Relaxed point defects in Zr7AlInRh (P4/mmm)

Each is one defect in a periodic cell, named by the atoms that it adds and removes. Nearby atoms may have rearranged, and its site needn't be the most stable one. Unless it was free, the lattice is the bulk crystal's, which may come from another functional.

One In vacancy (Al10In9Rh10Zr70), relaxed in PBEsol:
99
Lattice="-4.3811 -8.7622 0 -8.7622 4.3811 0 -13.1433 -8.7622 -20.9768" pbc="T T T"
Zr -17.525 -15.337 -20.97
Zr -24.099 -13.142 -20.97
Zr -19.713 -13.143 -20.965
Zr -15.333 -13.144 -20.966
Zr -21.906 -10.954 -20.965
Zr -17.524 -10.951 -20.965
Zr -19.717 -8.762 -20.964
Zr -15.332 -8.763 -20.97
Zr -21.905 -6.569 -20.97
Zr -17.525 -6.572 -20.966
Al -21.911 -13.148 -18.806
Al -17.521 -13.149 -18.806
Zr -24.095 -10.957 -18.823
Zr -19.715 -10.954 -18.817
Zr -15.334 -10.951 -18.823
Al -21.91 -8.758 -18.806
Al -17.52 -8.759 -18.806
Al -13.144 -8.763 -18.794
Zr -19.718 -6.573 -18.823
Zr -15.332 -6.572 -18.824
Zr -19.71 -13.149 -16.708
Zr -15.334 -13.144 -16.706
Zr -21.912 -10.96 -16.708
Zr -13.149 -10.95 -16.702
Zr -17.519 -10.948 -16.709
Zr -19.722 -8.756 -16.709
Zr -15.331 -8.757 -16.703
Zr -17.524 -6.573 -16.707
Zr -13.139 -6.574 -16.704
Zr -19.719 -4.387 -16.703
In -13.153 -13.142 -14.455
Zr -19.715 -10.955 -14.456
Zr -15.332 -10.942 -14.454
In -17.521 -8.755 -14.455
Zr -19.728 -6.571 -14.454
Zr -15.319 -6.579 -14.453
Zr -10.959 -6.59 -14.451
In -17.529 -4.391 -14.454
In -13.135 -4.387 -14.454
Zr -17.522 -10.952 -12.257
Zr -13.149 -10.959 -12.262
Zr -19.716 -8.76 -12.258
Zr -15.338 -8.757 -12.263
Zr -10.948 -8.768 -12.26
Zr -17.524 -6.572 -12.261
Zr -13.137 -6.566 -12.257
Zr -8.763 -6.572 -12.257
Zr -15.333 -4.383 -12.258
Zr -10.951 -4.381 -12.262
Rh -15.337 -10.951 -10.51
Rh -10.953 -10.956 -10.509
Rh -17.517 -8.764 -10.5
Rh -13.143 -8.763 -10.529
Rh -8.77 -8.761 -10.5
Rh -15.334 -6.569 -10.51
Rh -10.95 -6.571 -10.511
Rh -13.145 -4.388 -10.5
Rh -8.761 -4.373 -10.498
Rh -15.333 -2.189 -10.498
Zr -15.336 -8.76 -8.751
Zr -10.951 -8.763 -8.75
Zr -13.142 -6.569 -8.752
Zr -8.763 -2.19 -8.752
Zr -17.525 -6.572 -8.743
Zr -8.763 -6.569 -8.745
Zr -15.336 -4.38 -8.744
Zr -10.952 -4.381 -8.742
Zr -6.57 -4.382 -8.744
Zr -13.143 -2.193 -8.745
In -13.143 -8.761 -6.537
In -8.761 -8.76 -6.532
Zr -15.333 -6.572 -6.532
Zr -10.955 -6.571 -6.531
Zr -6.571 -6.57 -6.53
In -13.143 -4.379 -6.531
In -8.761 -4.38 -6.532
Zr -10.949 -2.185 -6.531
Zr -6.573 -2.185 -6.531
In -13.143 0.001 -6.532
Zr -6.572 -8.761 -4.254
Zr -13.143 -6.571 -4.256
Zr -8.762 -6.57 -4.253
Zr -10.952 -4.381 -4.257
Zr -6.57 -4.382 -4.254
Zr -13.143 -2.19 -4.253
Zr -8.761 -2.191 -4.255
Zr -4.382 -2.189 -4.255
Zr -10.952 0 -4.256
Zr -6.572 0.001 -4.256
Zr -10.952 -6.571 -2.136
Zr -6.573 -6.571 -2.135
Al -13.143 -4.38 -2.144
Al -8.761 -4.38 -2.142
Al -4.38 -4.38 -2.142
Zr -10.952 -2.188 -2.136
Zr -6.571 -2.189 -2.135
Zr -2.19 -2.19 -2.136
Al -8.762 0 -2.142
Al -4.381 0.001 -2.142
